Relaxed structures from a DFT study of these cases, among others:
- an antiparallel bilayer of Bi2Se3 on InSe in AbbA BaCbA stacking; sites lettered from the bottom, anions in capitals, strained to a common lattice
- an antiparallel bilayer of Bi2Se3 on InSe in AbbA CbAcB stacking; sites lettered from the bottom, anions in capitals, strained to a common lattice
- an antiparallel bilayer of Bi2Se3 on InSe midway between AbbA BaCbA and AbbA CbAcB stacking; sites lettered from the bottom, anions in capitals, strained to a common lattice
- an antiparallel bilayer of Bi2Se3 on InSe in AbbA AcBaC stacking; sites lettered from the bottom, anions in capitals, strained to a common lattice
- an antiparallel bilayer of Bi2Se3 on InSe sliding from AbbA BaCbA to AbbA CbAcB stacking; sites lettered from the bottom, anions in capitals, strained to a common lattice
- an antiparallel bilayer of Bi2Se3 on InSe with its upper layer shifted 1/6 of the cell's long diagonal from AbbA AcBaC stacking; sites lettered from the bottom, anions in capitals, strained to a common lattice
- an antiparallel bilayer of Bi2Se3 on InSe with its upper layer shifted 5/12 of the cell's long diagonal from AbbA AcBaC stacking; sites lettered from the bottom, anions in capitals, strained to a common lattice
- an antiparallel bilayer of Bi2Se3 on InSe with its upper layer shifted 7/12 of the cell's long diagonal from AbbA AcBaC stacking; sites lettered from the bottom, anions in capitals, strained to a common lattice

They can include metastable forms, forms that only their symmetry keeps from distorting, and reference structures, such as a clean host or a free molecule. Many lattices were held, and may come from another functional.

A free-standing sheet (2 Bi and 3 Se atoms), relaxed in r2SCAN+rVV10:
5
Lattice="3.5491 -2.0635 0 3.5491 2.0635 0 0 0 22" pbc="T T F"
Se 7.086 0 7.478
Bi 2.359 0 9.047
Se 4.732 0 11
Bi 0.007 0 12.953
Se 2.378 0 14.522

A free-standing sheet (2 Bi and 3 Se atoms), relaxed in r2SCAN+rVV10:
5
Lattice="3.5992 -2.0635 0 3.5992 2.0635 0 0 0 22" pbc="T T F"
Se 0.012 0 7.504
Bi 2.406 0 9.058
Se 4.799 0 11
Bi 7.192 0 12.942
Se 2.388 0 14.496

A free-standing sheet (2 In and 2 Se atoms), relaxed in r2SCAN+rVV10:
4
Lattice="3.526 -2.0357 0 3.526 2.0357 0 0 0 20" pbc="T T F"
Se 0 0 7.361
In 2.351 0 8.604
In 2.351 0 11.396
Se 0 0 12.639

A free-standing sheet (2 Bi and 3 Se atoms), relaxed in r2SCAN+rVV10:
5
Lattice="3.526 -2.0357 0 3.526 2.0357 0 0 0 22" pbc="T T F"
Se 0 0 7.439
Bi 2.351 0 9.029
Se 4.701 0 11
Bi 0 0 12.971
Se 2.351 0 14.561

A free-standing sheet (2 Bi, 2 In and 5 Se atoms), relaxed in r2SCAN+rVV10:
9
Lattice="3.526 -2.0357 0 3.526 2.0357 0 0 0 30" pbc="T T F"
Se 0 0 6.908
In 2.351 0 8.151
In 2.351 0 10.943
Se 0 0 12.188
Se 0 0 15.965
Bi 4.701 0 17.558
Se 2.351 0 19.527
Bi 0 0 21.496
Se 4.701 0 23.086

A free-standing sheet (2 Bi, 2 In and 5 Se atoms), relaxed in r2SCAN+rVV10 with the layers' lateral shift held:
9
Lattice="3.526 -2.0357 0 3.526 2.0357 0 0 0 30" pbc="T T F"
Se 0.023 0 7.072
In 2.374 0 8.315
In 2.33 0 11.107
Se 7.027 0 12.352
Se 1.191 0 15.816
Bi 5.885 0 17.408
Se 3.527 0 19.376
Bi 1.161 0 21.346
Se 5.866 0 22.935

A free-standing sheet (2 Bi, 2 In and 5 Se atoms), relaxed in r2SCAN+rVV10:
9
Lattice="3.526 -2.0357 0 3.526 2.0357 0 0 0 30" pbc="T T F"
Se 0 0 7.252
In 2.351 0 8.495
In 2.351 0 11.288
Se 0 0 12.533
Se 2.351 0 15.609
Bi 0 0 17.2
Se 4.701 0 19.167
Bi 2.351 0 21.137
Se 0 0 22.726

A free-standing sheet (2 Bi, 2 In and 5 Se atoms), relaxed in r2SCAN+rVV10 with the layers' lateral shift held:
9
Lattice="3.526 -2.0357 0 3.526 2.0357 0 0 0 30" pbc="T T F"
Se 7.042 0 7.232
In 2.341 0 8.475
In 2.36 0 11.267
Se 0.01 0 12.512
Se 2.932 0 15.643
Bi 0.58 0 17.233
Se 5.291 0 19.201
Bi 2.945 0 21.171
Se 0.594 0 22.76

A free-standing sheet (2 Bi, 2 In and 5 Se atoms), relaxed in r2SCAN+rVV10 with the layers' lateral shift held:
9
Lattice="3.526 -2.0357 0 3.526 2.0357 0 0 0 30" pbc="T T F"
Se 7.051 0 7.217
In 2.35 0 8.46
In 2.353 0 11.252
Se 7.051 0 12.497
Se 3.526 0 15.659
Bi 1.168 0 17.251
Se 5.88 0 19.219
Bi 3.527 0 21.188
Se 1.179 0 22.777

A free-standing sheet (2 Bi, 2 In and 5 Se atoms), relaxed in r2SCAN+rVV10 with the layers' lateral shift held:
9
Lattice="3.526 -2.0357 0 3.526 2.0357 0 0 0 30" pbc="T T F"
Se 0.011 0 7.268
In 2.362 0 8.512
In 2.343 0 11.304
Se 7.038 0 12.548
Se 4.122 0 15.613
Bi 1.76 0 17.205
Se 6.468 0 19.172
Bi 4.107 0 21.142
Se 1.761 0 22.731

A free-standing sheet (2 Bi, 2 In and 5 Se atoms), relaxed in r2SCAN+rVV10:
9
Lattice="3.526 -2.0357 0 3.526 2.0357 0 0 0 30" pbc="T T F"
Se 0 0 7.315
In 2.351 0 8.559
In 2.351 0 11.351
Se 0 0 12.595
Se 4.701 0 15.558
Bi 2.351 0 17.15
Se 0 0 19.117
Bi 4.701 0 21.087
Se 2.351 0 22.676

A free-standing sheet (2 Bi, 2 In and 5 Se atoms), relaxed in r2SCAN+rVV10 with the layers' lateral shift held:
9
Lattice="3.526 -2.0357 0 3.526 2.0357 0 0 0 30" pbc="T T F"
Se 7.031 0 7.077
In 2.329 0 8.32
In 2.368 0 11.112
Se 0.025 0 12.357
Se 5.862 0 15.812
Bi 3.522 0 17.405
Se 1.173 0 19.372
Bi 5.89 0 21.342
Se 3.534 0 22.931

A free-standing sheet (2 Bi and 3 Se atoms), relaxed in rev-vdW-DF2:
5
Lattice="3.5613 -2.0706 0 3.5613 2.0706 0 0 0 22" pbc="T T F"
Se 7.11 0 7.451
Bi 2.367 0 9.041
Se 4.748 0 11
Bi 0.007 0 12.959
Se 2.386 0 14.549

A free-standing sheet (2 Bi and 3 Se atoms), relaxed in rev-vdW-DF2:
5
Lattice="3.6115 -2.0706 0 3.6115 2.0706 0 0 0 22" pbc="T T F"
Se 0.012 0 7.477
Bi 2.414 0 9.053
Se 4.815 0 11
Bi 7.216 0 12.947
Se 2.396 0 14.523

A free-standing sheet (2 In and 2 Se atoms), relaxed in rev-vdW-DF2:
4
Lattice="3.5455 -2.047 0 3.5455 2.047 0 0 0 20" pbc="T T F"
Se 0 0 7.33
In 2.364 0 8.597
In 2.364 0 11.403
Se 0 0 12.67

A free-standing sheet (2 Bi and 3 Se atoms), relaxed in rev-vdW-DF2:
5
Lattice="3.5455 -2.047 0 3.5455 2.047 0 0 0 22" pbc="T T F"
Se 0 0 7.421
Bi 2.364 0 9.028
Se 4.727 0 11
Bi 0 0 12.972
Se 2.364 0 14.579

A free-standing sheet (2 Bi, 2 In and 5 Se atoms), relaxed in rev-vdW-DF2:
9
Lattice="3.5455 -2.047 0 3.5455 2.047 0 0 0 30" pbc="T T F"
Se 0 0 6.918
In 2.364 0 8.184
In 2.364 0 10.992
Se 0 0 12.264
Se 0 0 15.927
Bi 4.727 0 17.54
Se 2.364 0 19.51
Bi 0 0 21.483
Se 4.727 0 23.089

A free-standing sheet (2 Bi, 2 In and 5 Se atoms), relaxed in rev-vdW-DF2 with the layers' lateral shift held:
9
Lattice="3.5455 -2.047 0 3.5455 2.047 0 0 0 30" pbc="T T F"
Se 0.024 0 7.075
In 2.388 0 8.341
In 2.343 0 11.149
Se 7.064 0 12.421
Se 1.197 0 15.782
Bi 5.917 0 17.395
Se 3.547 0 19.365
Bi 1.168 0 21.338
Se 5.899 0 22.944

A free-standing sheet (2 Bi, 2 In and 5 Se atoms), relaxed in rev-vdW-DF2:
9
Lattice="3.5455 -2.047 0 3.5455 2.047 0 0 0 30" pbc="T T F"
Se 0 0 7.25
In 2.364 0 8.516
In 2.364 0 11.326
Se 0 0 12.599
Se 2.364 0 15.579
Bi 0 0 17.189
Se 4.727 0 19.159
Bi 2.364 0 21.131
Se 0 0 22.737

A free-standing sheet (2 Bi, 2 In and 5 Se atoms), relaxed in rev-vdW-DF2 with the layers' lateral shift held:
9
Lattice="3.5455 -2.047 0 3.5455 2.047 0 0 0 30" pbc="T T F"
Se 7.083 0 7.231
In 2.355 0 8.497
In 2.372 0 11.306
Se 0.008 0 12.579
Se 2.95 0 15.611
Bi 0.584 0 17.222
Se 5.32 0 19.192
Bi 2.96 0 21.164
Se 0.596 0 22.77

A free-standing sheet (2 Bi, 2 In and 5 Se atoms), relaxed in rev-vdW-DF2 with the layers' lateral shift held:
9
Lattice="3.5455 -2.047 0 3.5455 2.047 0 0 0 30" pbc="T T F"
Se 0.002 0 7.23
In 2.366 0 8.496
In 2.364 0 11.305
Se 7.086 0 12.578
Se 3.548 0 15.617
Bi 1.175 0 17.229
Se 5.912 0 19.199
Bi 3.545 0 21.171
Se 1.184 0 22.777

A free-standing sheet (2 Bi, 2 In and 5 Se atoms), relaxed in rev-vdW-DF2 with the layers' lateral shift held:
9
Lattice="3.5455 -2.047 0 3.5455 2.047 0 0 0 30" pbc="T T F"
Se 0.015 0 7.299
In 2.379 0 8.565
In 2.352 0 11.374
Se 7.072 0 12.645
Se 4.147 0 15.556
Bi 1.77 0 17.169
Se 6.504 0 19.138
Bi 4.128 0 21.11
Se 1.769 0 22.716

A free-standing sheet (2 Bi, 2 In and 5 Se atoms), relaxed in rev-vdW-DF2:
9
Lattice="3.5455 -2.047 0 3.5455 2.047 0 0 0 30" pbc="T T F"
Se 0 0 7.357
In 2.364 0 8.623
In 2.364 0 11.433
Se 0 0 12.704
Se 4.727 0 15.492
Bi 2.364 0 17.105
Se 0 0 19.074
Bi 4.727 0 21.045
Se 2.364 0 22.651

A free-standing sheet (2 Bi, 2 In and 5 Se atoms), relaxed in rev-vdW-DF2 with the layers' lateral shift held:
9
Lattice="3.5455 -2.047 0 3.5455 2.047 0 0 0 30" pbc="T T F"
Se 7.066 0 7.085
In 2.339 0 8.351
In 2.384 0 11.16
Se 0.029 0 12.432
Se 5.893 0 15.774
Bi 3.542 0 17.387
Se 1.178 0 19.357
Bi 5.924 0 21.329
Se 3.554 0 22.935

A free-standing sheet (2 Bi and 3 Se atoms), relaxed in optB86b-vdW:
5
Lattice="3.5529 -2.0657 0 3.5529 2.0657 0 0 0 22" pbc="T T F"
Se 7.093 0 7.449
Bi 2.362 0 9.042
Se 4.737 0 11
Bi 0.007 0 12.958
Se 2.381 0 14.551

A free-standing sheet (2 Bi and 3 Se atoms), relaxed in optB86b-vdW:
5
Lattice="3.603 -2.0657 0 3.603 2.0657 0 0 0 22" pbc="T T F"
Se 0.012 0 7.476
Bi 2.409 0 9.054
Se 4.804 0 11
Bi 7.199 0 12.946
Se 2.39 0 14.524

A free-standing sheet (2 In and 2 Se atoms), relaxed in optB86b-vdW:
4
Lattice="3.5357 -2.0413 0 3.5357 2.0413 0 0 0 20" pbc="T T F"
Se 0 0 7.328
In 2.357 0 8.6
In 2.357 0 11.4
Se 0 0 12.672

A free-standing sheet (2 Bi and 3 Se atoms), relaxed in optB86b-vdW:
5
Lattice="3.5357 -2.0413 0 3.5357 2.0413 0 0 0 22" pbc="T T F"
Se 0 0 7.418
Bi 2.357 0 9.028
Se 4.714 0 11
Bi 0 0 12.972
Se 2.357 0 14.582

A free-standing sheet (2 Bi, 2 In and 5 Se atoms), relaxed in optB86b-vdW:
9
Lattice="3.5357 -2.0413 0 3.5357 2.0413 0 0 0 30" pbc="T T F"
Se 0 0 6.914
In 2.357 0 8.185
In 2.357 0 10.987
Se 0 0 12.264
Se 0 0 15.923
Bi 4.714 0 17.539
Se 2.357 0 19.51
Bi 0 0 21.483
Se 4.714 0 23.093

A free-standing sheet (2 Bi, 2 In and 5 Se atoms), relaxed in optB86b-vdW with the layers' lateral shift held:
9
Lattice="3.5357 -2.0413 0 3.5357 2.0413 0 0 0 30" pbc="T T F"
Se 0.025 0 7.071
In 2.383 0 8.341
In 2.334 0 11.144
Se 7.043 0 12.42
Se 1.194 0 15.779
Bi 5.902 0 17.395
Se 3.537 0 19.366
Bi 1.164 0 21.339
Se 5.882 0 22.949

A free-standing sheet (2 Bi, 2 In and 5 Se atoms), relaxed in optB86b-vdW:
9
Lattice="3.5357 -2.0413 0 3.5357 2.0413 0 0 0 30" pbc="T T F"
Se 0 0 7.246
In 2.357 0 8.517
In 2.357 0 11.319
Se 0 0 12.597
Se 2.357 0 15.577
Bi 0 0 17.19
Se 4.714 0 19.16
Bi 2.357 0 21.133
Se 0 0 22.743

A free-standing sheet (2 Bi, 2 In and 5 Se atoms), relaxed in optB86b-vdW with the layers' lateral shift held:
9
Lattice="3.5357 -2.0413 0 3.5357 2.0413 0 0 0 30" pbc="T T F"
Se 7.062 0 7.226
In 2.348 0 8.497
In 2.366 0 11.3
Se 0.009 0 12.577
Se 2.941 0 15.609
Bi 0.582 0 17.223
Se 5.305 0 19.194
Bi 2.952 0 21.166
Se 0.595 0 22.776

A free-standing sheet (2 Bi, 2 In and 5 Se atoms), relaxed in optB86b-vdW with the layers' lateral shift held:
9
Lattice="3.5357 -2.0413 0 3.5357 2.0413 0 0 0 30" pbc="T T F"
Se 0.002 0 7.223
In 2.359 0 8.494
In 2.357 0 11.297
Se 7.067 0 12.573
Se 3.538 0 15.616
Bi 1.172 0 17.232
Se 5.896 0 19.202
Bi 3.535 0 21.174
Se 1.18 0 22.784

A free-standing sheet (2 Bi, 2 In and 5 Se atoms), relaxed in optB86b-vdW with the layers' lateral shift held:
9
Lattice="3.5357 -2.0413 0 3.5357 2.0413 0 0 0 30" pbc="T T F"
Se 0.015 0 7.29
In 2.373 0 8.56
In 2.345 0 11.363
Se 7.052 0 12.639
Se 4.136 0 15.558
Bi 1.766 0 17.174
Se 6.485 0 19.143
Bi 4.117 0 21.116
Se 1.764 0 22.725

A free-standing sheet (2 Bi, 2 In and 5 Se atoms), relaxed in optB86b-vdW:
9
Lattice="3.5357 -2.0413 0 3.5357 2.0413 0 0 0 30" pbc="T T F"
Se 0 0 7.349
In 2.357 0 8.62
In 2.357 0 11.423
Se 0 0 12.698
Se 4.714 0 15.493
Bi 2.357 0 17.109
Se 0 0 19.078
Bi 4.714 0 21.05
Se 2.357 0 22.659

A free-standing sheet (2 Bi, 2 In and 5 Se atoms), relaxed in optB86b-vdW with the layers' lateral shift held:
9
Lattice="3.5357 -2.0413 0 3.5357 2.0413 0 0 0 30" pbc="T T F"
Se 7.045 0 7.079
In 2.331 0 8.35
In 2.379 0 11.152
Se 0.03 0 12.429
Se 5.876 0 15.772
Bi 3.532 0 17.388
Se 1.175 0 19.359
Bi 5.908 0 21.332
Se 3.545 0 22.941

A free-standing sheet (2 Bi and 3 Se atoms), relaxed in LDA with the lattice free:
5
Lattice="3.5309 -2.0385 0 3.5309 2.0385 0 0 0 22" pbc="T T F"
Se 0 0 7.521
Bi 2.354 0 9.084
Se 4.708 0 11
Bi 0 0 12.916
Se 2.354 0 14.479

A free-standing sheet (2 Bi and 3 Se atoms), relaxed in LDA:
5
Lattice="3.5061 -2.0385 0 3.5061 2.0385 0 0 0 22" pbc="T T F"
Se 7 0 7.508
Bi 2.331 0 9.078
Se 4.675 0 11
Bi 0.007 0 12.922
Se 2.35 0 14.492

A free-standing sheet (2 Bi and 3 Se atoms), relaxed in LDA:
5
Lattice="3.5556 -2.0385 0 3.5556 2.0385 0 0 0 22" pbc="T T F"
Se 0.012 0 7.534
Bi 2.377 0 9.09
Se 4.741 0 11
Bi 7.105 0 12.91
Se 2.359 0 14.466

A free-standing sheet (2 In and 2 Se atoms), relaxed in LDA:
4
Lattice="3.4814 -2.01 0 3.4814 2.01 0 0 0 20" pbc="T T F"
Se 0 0 7.385
In 2.321 0 8.628
In 2.321 0 11.372
Se 0 0 12.615

A free-standing sheet (2 Bi and 3 Se atoms), relaxed in LDA:
5
Lattice="3.4814 -2.01 0 3.4814 2.01 0 0 0 22" pbc="T T F"
Se 0 0 7.467
Bi 2.321 0 9.059
Se 4.642 0 11
Bi 0 0 12.941
Se 2.321 0 14.533

A free-standing sheet (2 Bi, 2 In and 5 Se atoms), relaxed in LDA:
9
Lattice="3.4814 -2.01 0 3.4814 2.01 0 0 0 30" pbc="T T F"
Se 0 0 7.081
In 2.321 0 8.324
In 2.321 0 11.07
Se 0 0 12.32
Se 0 0 15.864
Bi 4.642 0 17.466
Se 2.321 0 19.405
Bi 0 0 21.347
Se 4.642 0 22.938

A free-standing sheet (2 Bi, 2 In and 5 Se atoms), relaxed in LDA with the layers' lateral shift held:
9
Lattice="3.4814 -2.01 0 3.4814 2.01 0 0 0 30" pbc="T T F"
Se 0.017 0 7.237
In 2.338 0 8.479
In 2.305 0 11.226
Se 6.944 0 12.476
Se 1.171 0 15.721
Bi 5.808 0 17.323
Se 3.482 0 19.262
Bi 1.15 0 21.204
Se 5.795 0 22.795

A free-standing sheet (2 Bi, 2 In and 5 Se atoms), relaxed in LDA:
9
Lattice="3.4814 -2.01 0 3.4814 2.01 0 0 0 30" pbc="T T F"
Se 0 0 7.428
In 2.321 0 8.671
In 2.321 0 11.419
Se 0 0 12.672
Se 2.321 0 15.506
Bi 0 0 17.107
Se 4.642 0 19.045
Bi 2.321 0 20.986
Se 0 0 22.578

A free-standing sheet (2 Bi, 2 In and 5 Se atoms), relaxed in LDA with the layers' lateral shift held:
9
Lattice="3.4814 -2.01 0 3.4814 2.01 0 0 0 30" pbc="T T F"
Se 6.956 0 7.409
In 2.314 0 8.652
In 2.329 0 11.399
Se 0.007 0 12.652
Se 2.897 0 15.537
Bi 0.572 0 17.139
Se 5.224 0 19.078
Bi 2.906 0 21.019
Se 0.586 0 22.611

A free-standing sheet (2 Bi, 2 In and 5 Se atoms), relaxed in LDA with the layers' lateral shift held:
9
Lattice="3.4814 -2.01 0 3.4814 2.01 0 0 0 30" pbc="T T F"
Se 0.003 0 7.413
In 2.324 0 8.655
In 2.321 0 11.402
Se 6.957 0 12.654
Se 3.484 0 15.539
Bi 1.151 0 17.142
Se 5.806 0 19.081
Bi 3.481 0 21.022
Se 1.164 0 22.613

A free-standing sheet (2 Bi, 2 In and 5 Se atoms), relaxed in LDA with the layers' lateral shift held:
9
Lattice="3.4814 -2.01 0 3.4814 2.01 0 0 0 30" pbc="T T F"
Se 0.019 0 7.491
In 2.34 0 8.733
In 2.306 0 11.48
Se 6.94 0 12.732
Se 4.073 0 15.47
Bi 1.736 0 17.075
Se 6.387 0 19.013
Bi 4.053 0 20.954
Se 1.738 0 22.545

A free-standing sheet (2 Bi, 2 In and 5 Se atoms), relaxed in LDA:
9
Lattice="3.4814 -2.01 0 3.4814 2.01 0 0 0 30" pbc="T T F"
Se 0 0 7.558
In 2.321 0 8.8
In 2.321 0 11.548
Se 0 0 12.8
Se 4.642 0 15.399
Bi 2.321 0 17.005
Se 0 0 18.943
Bi 4.642 0 20.884
Se 2.321 0 22.475

A free-standing sheet (2 Bi, 2 In and 5 Se atoms), relaxed in LDA with the layers' lateral shift held:
9
Lattice="3.4814 -2.01 0 3.4814 2.01 0 0 0 30" pbc="T T F"
Se 6.945 0 7.247
In 2.303 0 8.489
In 2.336 0 11.236
Se 0.021 0 12.486
Se 5.792 0 15.713
Bi 3.48 0 17.315
Se 1.157 0 19.254
Bi 5.812 0 21.196
Se 3.486 0 22.787

A free-standing sheet (2 Bi, 2 In and 5 Se atoms), relaxed in r2SCAN+rVV10 with the layers' lateral shift held:
9
Lattice="3.526 -2.0357 0 3.526 2.0357 0 0 0 30" pbc="T T F"
Se 3.525 2.011 7.148
In 2.349 -0.025 8.391
In 2.353 0.022 11.183
Se 3.526 -2.008 12.428
Se 3.526 0.492 15.719
Bi 1.169 0.502 17.311
Se 5.88 0.507 19.279
Bi 3.527 0.525 21.249
Se 1.178 0.519 22.838
